Relaxed structures from a DFT study of V(NMe2)4 adsorbed on α-cristobalite SiO2(101) with 4.9 single silanols per nm²

They can include metastable forms and reference structures, such as a clean host or a free molecule. Learned potentials proposed many of the starting structures, and made any amorphous part.

A slab (C8H40N4O64Si32V, net moment 1 μB), relaxed in r2SCAN+rVV10 with the first 40 atoms held:
149
Lattice="12.8567 0 0 -2.0524 12.6918 0 0 0 29" pbc="T T F"
H 7.08 2.814 5
H 3.353 5.987 5
H -0.375 9.16 5
H 8.755 12.333 5
H 1.73 0.184 5.474
H 10.859 3.357 5.474
H 7.132 6.53 5.474
H 3.405 9.703 5.474
O 5.86 1.102 6.332
O 2.133 4.275 6.332
O 11.262 7.448 6.332
O 7.535 10.621 6.332
Si 6.589 2.542 6.355
Si 2.862 5.715 6.355
Si -0.866 8.888 6.355
Si 8.264 12.061 6.355
Si 2.254 0.294 6.843
O 9.267 0.518 6.773
Si 11.383 3.467 6.843
O 5.539 3.691 6.773
Si 7.656 6.64 6.843
O 1.812 6.864 6.773
Si 3.929 9.813 6.843
O 10.941 10.037 6.773
O 0 2.816 6.898
O 9.129 5.989 6.898
O 5.402 9.162 6.898
O 1.675 12.335 6.898
Si 5.232 0.017 7.345
O 2.383 1.84 7.29
Si 1.505 3.19 7.345
O 11.512 5.013 7.29
Si 10.634 6.363 7.345
O 7.785 8.186 7.29
Si 6.907 9.536 7.345
O 4.058 11.358 7.29
O 7.806 2.577 7.414
O 4.078 5.75 7.414
O 0.351 8.923 7.414
O 9.48 12.096 7.414
Si 10.781 11.24 7.849
Si 9.104 1.718 7.856
O 10.408 2.673 7.864
Si 5.377 4.895 7.861
O 6.683 5.844 7.863
Si 1.645 8.065 7.85
O 2.953 9.014 7.866
O -0.774 12.196 7.863
O 5.272 0.656 8.823
O 1.536 3.829 8.824
O 10.655 6.997 8.826
O 6.943 10.138 8.84
O 1.387 7.503 9.342
O 10.598 10.676 9.35
O 8.908 1.155 9.36
O 5.177 4.369 9.379
O 0.044 2.165 10.209
O 9.19 5.33 10.239
O 1.773 11.64 10.196
Si 4.597 0.374 10.254
Si 0.85 3.57 10.254
Si 9.976 6.749 10.262
O 5.471 8.474 10.261
Si 6.277 9.879 10.286
O 3.561 1.569 10.585
O -0.162 4.78 10.589
O 8.968 7.961 10.598
O 5.264 11.104 10.587
Si 9.36 1.351 10.904
Si 5.618 4.551 10.931
Si 1.895 7.676 10.868
Si 11.063 10.896 10.885
O 3.358 7.028 11.013
O -0.321 10.289 11.137
O 10.842 0.762 11.152
O 7.1 3.959 11.165
O 9.454 2.916 11.301
O 2.031 9.233 11.287
O -1.679 12.463 11.268
O 5.744 0.38 11.394
Si 12.389 1.143 11.366
O 2.002 3.553 11.391
Si 8.651 4.313 11.388
O 5.691 6.092 11.412
O 11.135 6.755 11.392
Si 4.863 7.489 11.407
O 7.423 9.893 11.429
Si 1.234 10.634 11.356
Si 3.325 2.685 11.735
Si -0.406 5.89 11.742
Si 5.018 12.205 11.746
O 8.319 0.54 11.842
O 4.584 3.692 11.839
O 0.859 6.894 11.841
Si 8.778 9.072 11.77
O 10.005 10.124 11.82
O -0.232 1.862 12.815
O 8.879 5.024 12.842
O 4.94 8.3 12.792
O 1.477 11.371 12.795
O 2.988 1.929 13.142
H 2.388 11.332 13.122
O 4.688 11.437 13.145
H 3.271 1.008 13.214
H 0.673 1.81 13.153
H -0.466 4.217 13.228
H 9.791 5.023 13.166
O -0.743 5.138 13.151
H 8.633 7.384 13.215
O 8.674 8.347 13.213
H 4.937 10.5 13.178
H 3.398 5.928 13.744
H 4.979 7.872 13.741
H 1.698 5.517 14.017
H 2.952 4.265 14.146
H 6.839 6.446 14.117
H 3.011 9.017 14.277
C 2.724 5.319 14.351
H 1.301 9.079 14.743
H 5.597 5.39 14.794
H 6.81 8.883 14.782
C 6.194 6.284 14.988
C 2.325 9.297 15.08
N 5.323 7.438 15.211
H 2.394 10.386 15.219
C 6.105 8.623 15.579
H 5.437 9.471 15.747
N 2.894 5.599 15.762
H 6.841 6.09 15.853
H 0.927 5.035 16.293
V 3.777 7.128 16.323
N 2.654 8.609 16.311
H 2.147 3.762 16.467
H 6.685 8.452 16.495
C 1.971 4.841 16.579
H 0.676 8.648 17.063
C 1.703 8.901 17.363
H 2.09 5.098 17.633
H 1.714 9.971 17.615
H 4.605 4.771 17.823
N 4.383 6.841 18.047
H 1.943 8.338 18.266
H 4.381 8.88 18.536
C 4.816 5.554 18.551
H 5.894 5.547 18.762
C 4.679 7.922 18.965
H 5.752 7.969 19.198
H 4.3 5.304 19.489
H 4.145 7.791 19.917

A slab (C8H40N4O64Si32V, net moment 1 μB), relaxed in r2SCAN+rVV10 with the first 40 atoms held:
149
Lattice="12.8567 0 0 -2.0524 12.6918 0 0 0 29" pbc="T T F"
H 7.08 2.814 5
H 3.353 5.987 5
H -0.375 9.16 5
H 8.755 12.333 5
H 1.73 0.184 5.474
H 10.859 3.357 5.474
H 7.132 6.53 5.474
H 3.405 9.703 5.474
O 5.86 1.102 6.332
O 2.133 4.275 6.332
O 11.262 7.448 6.332
O 7.535 10.621 6.332
Si 6.589 2.542 6.355
Si 2.862 5.715 6.355
Si -0.866 8.888 6.355
Si 8.264 12.061 6.355
Si 2.254 0.294 6.843
O 9.267 0.518 6.773
Si 11.383 3.467 6.843
O 5.539 3.691 6.773
Si 7.656 6.64 6.843
O 1.812 6.864 6.773
Si 3.929 9.813 6.843
O 10.941 10.037 6.773
O 0 2.816 6.898
O 9.129 5.989 6.898
O 5.402 9.162 6.898
O 1.675 12.335 6.898
Si 5.232 0.017 7.345
O 2.383 1.84 7.29
Si 1.505 3.19 7.345
O 11.512 5.013 7.29
Si 10.634 6.363 7.345
O 7.785 8.186 7.29
Si 6.907 9.536 7.345
O 4.058 11.358 7.29
O 7.806 2.577 7.414
O 4.078 5.75 7.414
O 0.351 8.923 7.414
O 9.48 12.096 7.414
Si 9.107 1.72 7.851
O 10.408 2.676 7.863
Si 5.377 4.892 7.856
O 6.68 5.846 7.864
Si 1.65 8.067 7.854
O 2.955 9.017 7.864
Si 10.774 11.238 7.851
O -0.774 12.187 7.866
O 5.273 0.63 8.836
O 1.539 3.831 8.823
O 10.668 7.003 8.823
O 6.927 10.17 8.827
O 10.523 10.674 9.342
O 8.926 1.155 9.353
O 5.185 4.328 9.36
O 1.447 7.511 9.359
O 0.117 2.115 10.207
O 9.199 5.33 10.213
Si 4.618 0.37 10.286
Si 0.877 3.547 10.261
Si 9.993 6.741 10.258
O 5.489 8.499 10.254
Si 6.269 9.921 10.275
O 1.764 11.656 10.255
O 3.602 1.588 10.601
O -0.164 4.732 10.609
O 8.976 7.944 10.601
O 5.253 11.125 10.62
Si 9.404 1.367 10.886
Si 5.653 4.522 10.9
Si 1.912 7.699 10.899
Si 11.046 10.84 10.864
O -0.343 10.195 10.992
O 10.878 0.758 11.127
O 7.133 3.925 11.136
O 3.391 7.1 11.126
O 9.52 2.933 11.27
O 5.755 6.085 11.3
O 1.999 9.248 11.348
O -1.675 12.396 11.286
O 5.768 0.381 11.422
Si 12.431 1.103 11.359
O 2.033 3.564 11.392
Si 8.679 4.306 11.364
O 11.15 6.736 11.39
Si 4.934 7.472 11.385
O 7.438 9.931 11.393
Si 1.167 10.643 11.378
Si 3.357 2.7 11.749
Si -0.39 5.865 11.744
O 8.353 0.595 11.832
O 4.614 3.716 11.844
O 0.88 6.863 11.83
Si 8.749 9.06 11.754
O 10.025 10.052 11.846
Si 5.065 12.246 11.783
O -0.19 1.826 12.805
O 8.904 5.021 12.817
O 1.282 11.4 12.794
O 5.106 8.169 12.851
H 0.721 1.791 13.132
H 3.327 1.044 13.247
O 3.015 1.956 13.159
H 9.807 4.974 13.16
O -0.729 5.146 13.169
H 8.681 7.395 13.245
H 6.011 8.234 13.185
O 8.422 8.322 13.169
O 4.962 11.543 13.237
H -0.42 4.239 13.277
H 4.671 10.626 13.256
H 0.056 8.697 13.489
H 1.166 10.866 13.675
H 2.539 8.864 13.868
H -0.677 12.184 14.285
C -0.083 9.045 14.52
H -1.024 9.597 14.568
H 2.646 12.312 14.688
C 2.299 9.177 14.891
N 1.029 9.903 14.934
H 10.523 12.316 14.89
C -1.282 12.522 15.132
H 0.876 0.922 15.218
H -0.165 8.153 15.155
H 3.108 9.817 15.25
H 4.578 1.182 15.533
H 2.268 8.274 15.514
C 4.891 0.132 15.632
H 5.979 0.125 15.78
N -0.884 11.857 16.355
V 0.749 10.98 16.502
N 2.165 12.161 16.732
H 10.143 12.1 17.369
C -1.645 12.324 17.494
H 0.498 0.721 17.625
H -1.357 9.424 17.716
C 4.468 0.126 17.998
H 4.169 1.183 17.973
N 0.684 9.837 17.956
H 5.538 0.096 18.249
H -0.375 8.021 18.177
C -0.509 9.102 18.322
H 2.735 9.952 18.372
H -1.302 11.841 18.41
H 2.043 8.328 18.547
C 1.851 9.4 18.694
H 1.866 12.326 18.802
H -0.762 9.26 19.381
H 1.717 9.561 19.774

A slab (C8H40N4O64Si32V, net moment 1 μB), relaxed in r2SCAN+rVV10 with the first 40 atoms held:
149
Lattice="12.8567 0 0 -2.0524 12.6918 0 0 0 29" pbc="T T F"
H 7.08 2.814 5
H 3.353 5.987 5
H -0.375 9.16 5
H 8.755 12.333 5
H 1.73 0.184 5.474
H 10.859 3.357 5.474
H 7.132 6.53 5.474
H 3.405 9.703 5.474
O 5.86 1.102 6.332
O 2.133 4.275 6.332
O 11.262 7.448 6.332
O 7.535 10.621 6.332
Si 6.589 2.542 6.355
Si 2.862 5.715 6.355
Si -0.866 8.888 6.355
Si 8.264 12.061 6.355
Si 2.254 0.294 6.843
O 9.267 0.518 6.773
Si 11.383 3.467 6.843
O 5.539 3.691 6.773
Si 7.656 6.64 6.843
O 1.812 6.864 6.773
Si 3.929 9.813 6.843
O 10.941 10.037 6.773
O 0 2.816 6.898
O 9.129 5.989 6.898
O 5.402 9.162 6.898
O 1.675 12.335 6.898
Si 5.232 0.017 7.345
O 2.383 1.84 7.29
Si 1.505 3.19 7.345
O 11.512 5.013 7.29
Si 10.634 6.363 7.345
O 7.785 8.186 7.29
Si 6.907 9.536 7.345
O 4.058 11.358 7.29
O 7.806 2.577 7.414
O 4.078 5.75 7.414
O 0.351 8.923 7.414
O 9.48 12.096 7.414
Si 1.645 8.064 7.847
Si 9.103 1.716 7.858
O 10.407 2.672 7.864
Si 5.377 4.897 7.859
O 6.685 5.843 7.864
O 2.953 9.012 7.866
Si 10.784 11.24 7.852
O -0.776 12.2 7.862
O 5.263 0.67 8.814
O 1.529 3.814 8.834
O 10.65 7.001 8.826
O 6.956 10.154 8.828
O 1.382 7.478 9.328
O 8.903 1.145 9.359
O 5.17 4.394 9.384
O 10.635 10.672 9.359
O 0.007 2.185 10.238
O 1.748 11.687 10.213
Si 4.603 0.408 10.256
Si 0.841 3.575 10.266
O 9.207 5.331 10.251
Si 9.979 6.758 10.266
O 5.449 8.533 10.253
Si 6.258 9.942 10.265
O 5.264 11.177 10.529
O 3.575 1.621 10.575
O -0.156 4.799 10.596
O 8.957 7.962 10.6
Si 1.898 7.68 10.846
Si 9.319 1.332 10.912
Si 5.609 4.6 10.932
Si 11.081 10.905 10.9
O 3.365 7.039 10.997
O 10.809 0.76 11.185
O 7.085 3.992 11.165
O 2.045 9.244 11.215
O -0.303 10.331 11.218
O 9.415 2.904 11.3
O -1.702 12.476 11.271
O 5.744 0.421 11.387
Si 12.356 1.148 11.38
O 1.981 3.545 11.417
Si 8.642 4.318 11.388
O 5.708 6.146 11.402
O 11.141 6.777 11.392
Si 4.859 7.528 11.386
O 7.416 9.923 11.403
Si 1.271 10.651 11.373
Si 3.336 2.716 11.739
Si -0.397 5.916 11.745
Si 8.764 9.094 11.747
O 4.567 3.76 11.85
O 0.87 6.915 11.84
O 10.007 10.127 11.821
Si 4.972 12.17 11.801
O 8.298 0.529 11.869
O -0.271 1.837 12.85
O 4.951 8.243 12.838
O 1.634 11.31 12.821
O 8.86 5.007 12.853
H 4.792 9.203 12.9
H 2.593 11.274 13.031
H 9.78 5.133 13.124
O 4.648 11.347 13.11
H 3.339 1.021 13.188
H 0.645 1.819 13.158
O 3.057 1.945 13.154
H 6.95 2.413 13.241
H -0.443 4.26 13.246
O -0.74 5.173 13.158
H 8.289 7.513 13.243
O 8.655 8.404 13.214
H 7.688 12.351 13.761
H 9.488 2.279 13.866
H 8.141 10.655 14.035
C 6.822 2.5 14.326
H 5.74 11.241 14.255
C 7.76 11.562 14.507
H 5.245 0.089 14.604
H 5.814 2.168 14.574
H 6.911 3.561 14.588
C 9.159 2.263 14.911
N 7.819 1.715 15.026
N 6.423 11.303 15.076
H 6.72 9.212 15.157
H 9.192 3.293 15.289
H 8.467 11.859 15.284
H 2.316 11.504 15.436
H 9.878 1.665 15.477
C 2.803 12.476 15.576
C 6.376 10.023 15.804
H 4.094 0.506 15.902
V 7.619 0.208 16.053
H 5.35 9.823 16.113
N 3.881 12.377 16.543
H 7.014 10.065 16.689
H 8.12 12.055 17.337
H 3.108 10.744 17.624
N 8.448 0.51 17.686
C 3.465 11.769 17.789
C 9.801 0.129 18.019
H 10.493 0.984 17.981
H 2.636 12.333 18.236
H 6.901 1.772 18.323
H 4.294 11.741 18.493
C 7.922 1.505 18.598
H 8.529 2.422 18.591
H 7.799 12.408 19.036
H 7.911 1.126 19.63

A slab (C8H40N4O64Si32V, net moment 1 μB), relaxed in r2SCAN+rVV10 with the first 40 atoms held:
149
Lattice="12.8567 0 0 -2.0524 12.6918 0 0 0 29" pbc="T T F"
H 7.08 2.814 5
H 3.353 5.987 5
H -0.375 9.16 5
H 8.755 12.333 5
H 1.73 0.184 5.474
H 10.859 3.357 5.474
H 7.132 6.53 5.474
H 3.405 9.703 5.474
O 5.86 1.102 6.332
O 2.133 4.275 6.332
O 11.262 7.448 6.332
O 7.535 10.621 6.332
Si 6.589 2.542 6.355
Si 2.862 5.715 6.355
Si -0.866 8.888 6.355
Si 8.264 12.061 6.355
Si 2.254 0.294 6.843
O 9.267 0.518 6.773
Si 11.383 3.467 6.843
O 5.539 3.691 6.773
Si 7.656 6.64 6.843
O 1.812 6.864 6.773
Si 3.929 9.813 6.843
O 10.941 10.037 6.773
O 0 2.816 6.898
O 9.129 5.989 6.898
O 5.402 9.162 6.898
O 1.675 12.335 6.898
Si 5.232 0.017 7.345
O 2.383 1.84 7.29
Si 1.505 3.19 7.345
O 11.512 5.013 7.29
Si 10.634 6.363 7.345
O 7.785 8.186 7.29
Si 6.907 9.536 7.345
O 4.058 11.358 7.29
O 7.806 2.577 7.414
O 4.078 5.75 7.414
O 0.351 8.923 7.414
O 9.48 12.096 7.414
Si 9.104 1.719 7.854
O 10.408 2.674 7.864
Si 5.377 4.89 7.852
O 6.679 5.848 7.864
Si 1.65 8.063 7.853
O 2.952 9.019 7.864
Si 10.782 11.238 7.855
O -0.775 12.197 7.863
O 5.25 0.68 8.809
O 1.534 3.838 8.822
O 10.651 7.014 8.82
O 6.904 10.163 8.832
O 5.191 4.299 9.345
O 1.448 7.481 9.346
O 8.911 1.158 9.358
O 10.616 10.673 9.362
Si 4.582 0.441 10.25
O 0.055 2.196 10.228
O 9.168 5.376 10.233
O 1.753 11.709 10.234
Si 0.851 3.607 10.258
Si 9.967 6.787 10.258
O 5.444 8.566 10.331
Si 6.238 9.977 10.29
O 3.547 1.642 10.572
O -0.163 4.82 10.583
O 8.963 8.005 10.592
O 5.246 11.212 10.594
Si 9.374 1.385 10.894
Si 5.649 4.537 10.88
Si 1.92 7.701 10.881
Si 11.074 10.902 10.901
O 10.85 0.783 11.143
O 3.381 7.072 11.13
O 7.121 3.937 11.158
O 5.764 6.107 11.217
O 2.046 9.271 11.229
O -0.308 10.32 11.192
O 9.5 2.955 11.257
O -1.687 12.473 11.265
O 5.747 0.498 11.362
Si 12.396 1.16 11.368
O 1.998 3.613 11.401
Si 8.666 4.332 11.372
O 11.124 6.792 11.389
Si 4.919 7.471 11.411
O 7.426 10.003 11.393
Si 1.255 10.667 11.38
Si 3.329 2.751 11.733
Si -0.407 5.933 11.736
Si 8.738 9.126 11.744
O 4.594 3.754 11.831
O 0.856 6.937 11.836
O 10.015 10.117 11.84
Si 4.999 12.307 11.771
O 8.33 0.617 11.86
O -0.227 1.854 12.831
O 8.908 5.02 12.835
O 1.562 11.339 12.836
O 5.076 8.031 12.922
O 3.002 2.003 13.147
H 9.828 5.015 13.137
O -0.763 5.191 13.145
H 2.502 11.315 13.087
O 4.633 11.54 13.127
H 0.684 1.813 13.157
H 5.959 8.291 13.207
O 8.412 8.401 13.166
H 3.355 1.113 13.262
H -0.404 4.306 13.277
H 8.687 7.483 13.269
H 7.347 2.63 13.613
H 8.617 12.565 13.56
H 7.258 11.485 13.889
H 6.318 1.272 14.095
H 4.899 11.71 14.108
C 8.173 11.903 14.312
C 6.77 2.203 14.443
H 8.876 11.075 14.482
H 5.954 2.904 14.666
H 4.825 9.589 15.236
H 8.759 3.717 15.35
H 11.598 1.231 15.374
H 2.95 11.181 15.471
N 7.584 1.976 15.619
H 6.468 10.129 15.633
N 7.904 12.602 15.552
N 5.003 11.643 15.702
C 5.413 10.251 15.886
H 5.35 0.163 15.954
C 11.153 0.528 16.09
C 8.156 3.212 16.117
C 3.604 11.815 16.085
V 8.272 0.345 16.205
H 9.861 12.46 16.32
H 7.366 3.914 16.422
H 5.265 9.925 16.923
H 10.926 1.068 17.012
H 8.791 3.021 16.985
H 3.439 11.536 17.133
N 8.374 0.397 18.056
H 7.842 11.652 18.172
H 6.827 1.792 18.28
C 7.189 12.226 18.831
C 7.471 1.161 18.893
H 6.612 11.52 19.444
H 9.871 0.12 19.516
H 6.834 0.506 19.502
H 8.03 1.806 19.587

A slab (C8H40N4O64Si32V, net moment 1 μB), relaxed in r2SCAN+rVV10 with the first 40 atoms held:
149
Lattice="12.8567 0 0 -2.0524 12.6918 0 0 0 29" pbc="T T F"
H 7.08 2.814 5
H 3.353 5.987 5
H -0.375 9.16 5
H 8.755 12.333 5
H 1.73 0.184 5.474
H 10.859 3.357 5.474
H 7.132 6.53 5.474
H 3.405 9.703 5.474
O 5.86 1.102 6.332
O 2.133 4.275 6.332
O 11.262 7.448 6.332
O 7.535 10.621 6.332
Si 6.589 2.542 6.355
Si 2.862 5.715 6.355
Si -0.866 8.888 6.355
Si 8.264 12.061 6.355
Si 2.254 0.294 6.843
O 9.267 0.518 6.773
Si 11.383 3.467 6.843
O 5.539 3.691 6.773
Si 7.656 6.64 6.843
O 1.812 6.864 6.773
Si 3.929 9.813 6.843
O 10.941 10.037 6.773
O 0 2.816 6.898
O 9.129 5.989 6.898
O 5.402 9.162 6.898
O 1.675 12.335 6.898
Si 5.232 0.017 7.345
O 2.383 1.84 7.29
Si 1.505 3.19 7.345
O 11.512 5.013 7.29
Si 10.634 6.363 7.345
O 7.785 8.186 7.29
Si 6.907 9.536 7.345
O 4.058 11.358 7.29
O 7.806 2.577 7.414
O 4.078 5.75 7.414
O 0.351 8.923 7.414
O 9.48 12.096 7.414
Si 9.108 1.722 7.84
Si 10.776 11.236 7.848
O 10.405 2.681 7.864
Si 5.376 4.887 7.854
O 6.678 5.845 7.866
Si 1.653 8.073 7.87
O 2.963 9.012 7.859
O -0.78 12.193 7.864
O 5.303 0.678 8.803
O 1.523 3.813 8.836
O 10.65 6.992 8.831
O 6.896 10.159 8.836
O 8.944 1.131 9.335
O 5.184 4.279 9.342
O 10.524 10.653 9.331
O 1.476 7.594 9.408
O 1.779 11.648 10.117
Si 4.573 0.384 10.21
O 9.111 5.392 10.25
O -0.023 2.226 10.267
Si 0.851 3.592 10.281
Si 9.954 6.777 10.262
O 5.478 8.523 10.335
Si 6.239 9.952 10.292
O 3.531 1.598 10.464
O -0.101 4.855 10.611
O 8.968 8.012 10.589
O 5.231 11.165 10.626
Si 11.064 10.882 10.841
Si 9.383 1.392 10.862
Si 5.593 4.481 10.894
Si 1.891 7.851 10.965
O -0.328 10.272 11.006
O 10.827 0.778 11.227
O 9.486 2.965 11.211
O 7.084 3.924 11.198
O -1.701 12.459 11.183
O 5.656 6.048 11.252
O 3.347 7.207 11.257
O 5.721 0.463 11.354
Si 12.393 1.134 11.384
O 1.989 3.511 11.43
Si 8.631 4.325 11.373
O 11.093 6.755 11.411
Si 4.92 7.472 11.444
O 1.991 9.387 11.429
O 7.43 10.005 11.394
Si 1.169 10.815 11.409
Si 3.311 2.603 11.711
Si 8.75 9.139 11.729
O 8.304 0.645 11.809
O 4.56 3.646 11.827
Si -0.391 5.966 11.752
O 10.022 10.125 11.84
Si 4.979 12.302 11.755
O 0.818 7.022 11.87
O 1.258 11.726 12.689
H 3.158 0.718 12.917
O -0.178 1.739 12.878
O 8.898 4.958 12.859
O 5.244 8.037 12.937
O 3.057 1.715 13.046
H 0.752 1.685 13.146
H 9.831 4.985 13.117
H 6.183 8.157 13.137
O -0.724 5.215 13.168
O 8.403 8.414 13.158
O 4.839 11.669 13.216
H -0.304 4.36 13.308
H 8.78 7.539 13.299
H 7.469 2.002 13.635
H 8.853 0.473 13.739
H 5.862 2.711 13.676
H 7.146 10.833 13.823
H 2.361 11.525 13.913
H 3.813 9.572 14.027
H 8.636 11.746 14.134
C 6.679 2.34 14.302
H 2.087 9.319 14.298
C 7.638 11.512 14.517
N 8.876 0.043 14.663
C 2.99 9.784 14.706
N 2.781 11.241 14.836
H 7.056 3.184 14.894
V 4.694 12.224 14.985
N 6.199 1.271 15.168
H 10.527 1.229 15.275
H 4.234 2.005 15.377
H 7.741 11.03 15.489
C 9.512 0.977 15.601
H 0.879 10.793 15.628
H 8.921 1.888 15.675
H 3.193 9.347 15.685
H 1.328 12.494 15.698
C 1.708 11.483 15.81
C 5.106 1.751 15.992
H 5.498 9.761 15.965
H 5.419 2.66 16.521
H 9.563 0.511 16.585
H 4.821 1.008 16.733
N 5.05 11.672 16.735
H 2.078 11.336 16.828
C 5.464 10.296 16.919
H 6.462 10.236 17.374
H 4.77 9.755 17.576
H 6.931 0.78 17.789
C 5.107 12.422 17.968
H 6.103 12.357 18.429
H 4.39 12.027 18.702

A slab (C8H40N4O64Si32V, net moment 1 μB), relaxed in r2SCAN+rVV10 with the first 40 atoms held:
149
Lattice="12.8567 0 0 -2.0524 12.6918 0 0 0 29" pbc="T T F"
H 7.08 2.814 5
H 3.353 5.987 5
H -0.375 9.16 5
H 8.755 12.333 5
H 1.73 0.184 5.474
H 10.859 3.357 5.474
H 7.132 6.53 5.474
H 3.405 9.703 5.474
O 5.86 1.102 6.332
O 2.133 4.275 6.332
O 11.262 7.448 6.332
O 7.535 10.621 6.332
Si 6.589 2.542 6.355
Si 2.862 5.715 6.355
Si -0.866 8.888 6.355
Si 8.264 12.061 6.355
Si 2.254 0.294 6.843
O 9.267 0.518 6.773
Si 11.383 3.467 6.843
O 5.539 3.691 6.773
Si 7.656 6.64 6.843
O 1.812 6.864 6.773
Si 3.929 9.813 6.843
O 10.941 10.037 6.773
O 0 2.816 6.898
O 9.129 5.989 6.898
O 5.402 9.162 6.898
O 1.675 12.335 6.898
Si 5.232 0.017 7.345
O 2.383 1.84 7.29
Si 1.505 3.19 7.345
O 11.512 5.013 7.29
Si 10.634 6.363 7.345
O 7.785 8.186 7.29
Si 6.907 9.536 7.345
O 4.058 11.358 7.29
O 7.806 2.577 7.414
O 4.078 5.75 7.414
O 0.351 8.923 7.414
O 9.48 12.096 7.414
Si 5.378 4.894 7.846
Si 1.651 8.067 7.846
Si 9.1 1.715 7.867
O 10.406 2.671 7.863
O 6.681 5.847 7.865
O 2.954 9.018 7.864
Si 10.786 11.241 7.856
O -0.776 12.203 7.861
O 5.234 0.73 8.774
O 1.529 3.828 8.828
O 10.674 6.986 8.829
O 6.886 10.123 8.853
O 1.45 7.481 9.338
O 8.894 1.172 9.378
O 5.175 4.338 9.351
O 10.657 10.684 9.369
Si 4.591 0.496 10.223
O -0.018 2.214 10.216
Si 0.811 3.602 10.247
O 9.119 5.379 10.23
Si 9.951 6.772 10.246
O 1.8 11.743 10.234
Si 6.243 10.009 10.338
O 5.393 8.627 10.447
O 3.513 1.676 10.52
O 8.974 8.021 10.526
O -0.184 4.835 10.556
O 5.301 11.277 10.616
Si 9.309 1.38 10.937
Si 5.601 4.583 10.888
Si 1.895 7.73 10.871
Si -1.752 10.94 10.911
O 10.796 0.796 11.189
O 7.061 3.973 11.196
O 3.339 7.079 11.184
O 2.033 9.292 11.223
O -0.268 10.414 11.247
O 5.778 0.643 11.281
O 9.441 2.966 11.281
O 5.703 6.14 11.292
O -1.719 12.515 11.271
Si 12.339 1.185 11.373
O 1.936 3.591 11.418
Si 8.615 4.342 11.377
O 11.075 6.749 11.413
O 7.46 9.972 11.418
Si 1.312 10.73 11.413
Si 4.873 7.526 11.508
Si 3.29 2.747 11.703
Si -0.424 5.928 11.724
Si 8.795 9.111 11.717
O 4.512 3.811 11.821
O 0.805 6.974 11.812
O 10.049 10.127 11.826
Si 4.914 12.336 11.823
O 8.285 0.631 11.926
O -0.265 1.909 12.824
O 8.845 5.064 12.835
O 1.7 11.384 12.844
O 5.044 8.012 13.03
H 2.7 11.472 13
H 0.645 1.843 13.145
O 3.031 1.978 13.121
H 9.76 5.062 13.147
O -0.671 5.162 13.147
H 8.664 7.338 13.056
O 8.665 8.301 13.127
O 4.355 11.632 13.11
H 3.384 1.08 13.198
H -0.469 4.217 13.16
H 4.159 5.729 13.399
H 2.314 7.408 13.671
H 6.502 5.715 13.891
H 5.755 4.109 13.996
H 7.076 9.575 13.995
H 4.791 10.437 14.07
H 1.464 8.847 14.243
C 5.776 5.11 14.434
N 4.445 5.745 14.376
H 6.788 11.282 14.374
C 1.921 7.901 14.558
C 6.663 10.255 14.731
H 3.477 3.894 14.761
V 4.686 7.922 14.869
N 5.227 9.98 14.921
H 2.462 5.339 14.965
H 1.133 7.264 14.98
C 3.46 4.931 15.111
H 6.082 5.033 15.476
H 7.4 7.886 15.482
N 2.985 8.134 15.521
H 7.199 10.14 15.673
H 5.088 11.825 15.923
H 3.647 10.814 16.03
C 4.733 10.797 16.038
H 3.699 4.948 16.172
N 5.571 7.448 16.447
C 7.022 7.505 16.432
H 7.458 6.509 16.587
H 1.865 9.546 16.613
C 2.471 8.645 16.772
H 5.09 10.395 16.989
H 1.817 7.896 17.238
H 7.4 8.155 17.233
H 3.28 8.883 17.459
H 4.009 6.683 17.621
C 5.095 6.75 17.619
H 5.507 5.731 17.681
H 5.412 7.273 18.533
